Relaxed structures from a DFT study of anatase TiO2 with 1 B for Ti and 1 F for O in 8 formula units; lowest arrangement found, stress-free

They can include metastable forms, forms that only their symmetry keeps from distorting, and reference structures, such as a clean host or a free molecule. Many lattices were held, and may come from another functional. Learned potentials proposed many of the starting structures, and made any amorphous part.

A crystal, started in the anatase structure (1 B, 1 F, 15 O and 7 Ti atoms), loosely relaxed in PBEsol with the lattice free:
24
Lattice="3.7289 3.7849 0.0326 3.7611 -3.8174 0.0606 -0.1154 0.0346 -9.5062" pbc="T T T"
Ti -0.081 0.04 -9.35
O 3.795 1.887 -9.113
O 3.336 -1.825 -8.854
B 2.956 -1.282 -7.627
O 3.474 -0.015 -7.488
O 3.723 3.684 -7.484
Ti 3.789 1.945 -7.058
O 2.014 -1.837 -6.79
F 1.869 1.977 -6.688
O 3.806 1.805 -5.191
O 3.8 -1.889 -4.826
Ti 1.992 -1.92 -4.677
Ti 1.821 1.871 -4.682
O 1.869 -0.02 -4.312
O 5.712 -0.035 -4.259
O 1.991 1.885 -2.75
O 5.546 1.875 -2.683
Ti 1.855 -0.017 -2.351
Ti 5.695 -0.046 -2.325
O 3.777 -3.712 -1.89
O 3.77 -0.102 -1.922
O 1.853 0.158 -0.357
O 5.646 -0.186 -0.286
Ti 3.807 0.056 -0.033

A crystal, started in the anatase structure (1 B, 1 F, 15 O and 7 Ti atoms), loosely relaxed in PBEsol with the lattice free:
24
Lattice="3.7777 3.754 -0.0469 3.7998 -3.7762 -0.0558 0.1273 -0.011 -9.4851" pbc="T T T"
Ti 3.881 3.697 -9.501
O 3.823 -1.944 -9.138
O 4.234 1.826 -8.92
B 4.633 1.298 -7.686
O 4.075 0.027 -7.563
F 7.49 0.037 -7.542
Ti 3.943 -1.833 -7.032
O 5.566 1.807 -6.844
O 1.865 1.72 -6.677
O 3.736 -1.767 -5.211
O 3.786 1.732 -4.857
Ti 1.982 1.83 -4.811
Ti 5.573 1.822 -4.795
O 5.791 -0.057 -4.389
O 1.776 -0.038 -4.324
O 5.577 -1.934 -2.793
O 1.978 -1.93 -2.739
Ti 5.699 -0.057 -2.456
Ti 1.869 -0.003 -2.413
O 3.788 0.025 -2.006
O 3.787 3.61 -1.925
O 5.721 -0.189 -0.43
O 1.916 0.098 -0.355
Ti 3.741 -0.135 -0.118

A crystal, started in the anatase structure (1 B, 1 F, 15 O and 7 Ti atoms), relaxed in PBEsol with the lattice free:
24
Lattice="3.7958 3.8106 -0.0631 3.7581 -3.7729 0.0541 0.011 0.1459 -9.4561" pbc="T T T"
Ti 3.751 3.885 -9.498
Ti 3.814 0.205 -9.427
O 3.918 2.061 -9.066
O 3.672 -1.741 -9.023
O 3.931 0.206 -7.464
O 7.4 0.184 -7.441
Ti 3.806 -1.78 -7.143
Ti 3.801 2.032 -6.962
O 1.858 1.949 -6.756
O 1.93 -1.358 -6.464
B 2.462 -1.032 -5.205
O 3.679 1.87 -5.153
O 3.699 -1.626 -5.08
Ti 1.92 1.986 -4.749
O 1.931 -0.112 -4.34
O 5.723 -0.028 -4.222
O 1.791 1.828 -2.754
Ti 5.645 -0.057 -2.423
F 1.96 -1.911 -2.348
Ti 1.872 0.031 -2.3
O 3.776 0.054 -1.97
O 3.784 3.693 -2.016
O 1.886 0.106 -0.374
O 5.656 -0.108 -0.349

A crystal, started in the anatase structure (1 B, 1 F, 15 O and 7 Ti atoms), relaxed in r2SCAN+rVV10 with the lattice free:
24
Lattice="3.7949 3.809 -0.0585 3.7563 -3.7705 0.0479 0.0132 0.133 -9.42" pbc="T T T"
Ti 3.752 3.858 -9.459
Ti 3.82 0.186 -9.393
O 3.657 -1.758 -8.994
O 3.947 2.042 -9.025
O 3.946 0.185 -7.43
O 7.378 0.163 -7.406
Ti 3.8 -1.802 -7.114
Ti 3.813 2.009 -6.924
O 1.858 1.909 -6.73
O 1.929 -1.364 -6.441
B 2.453 -1.039 -5.181
O 3.686 -1.627 -5.051
O 3.678 1.857 -5.114
Ti 5.671 -1.784 -4.684
O 1.916 -0.117 -4.329
O 5.721 -0.015 -4.229
O 5.527 -1.932 -2.699
Ti 5.641 -0.035 -2.432
F 2.005 -1.901 -2.326
Ti 1.868 0.046 -2.296
O 3.779 0.093 -1.974
O 3.788 3.673 -2.013
O 5.656 -0.135 -0.356
O 1.888 0.119 -0.368

A crystal, started in the anatase structure (1 B, 1 F, 15 O and 7 Ti atoms), relaxed in LDA with the lattice free:
24
Lattice="3.7605 3.7743 -0.0588 3.7246 -3.7386 0.0441 0.0182 0.1282 -9.3556" pbc="T T T"
Ti 3.729 3.828 -9.392
Ti 3.787 0.176 -9.334
O 3.909 2.018 -8.96
O 3.639 -1.747 -8.942
O 3.904 0.174 -7.38
O 7.323 0.157 -7.363
Ti 3.772 -1.779 -7.068
Ti 3.776 1.993 -6.888
O 1.847 1.9 -6.681
O 1.914 -1.357 -6.4
B 2.437 -1.038 -5.146
O 3.66 1.84 -5.083
O 3.668 -1.625 -5.022
Ti 1.908 1.966 -4.695
O 1.912 -0.115 -4.292
O 5.673 -0.016 -4.202
O 5.486 -1.917 -2.68
Ti 5.591 -0.041 -2.411
F 1.971 -1.887 -2.321
Ti 1.849 0.037 -2.286
O 3.742 0.078 -1.959
O 3.75 3.647 -1.999
O 5.606 -0.125 -0.358
O 1.868 0.108 -0.364
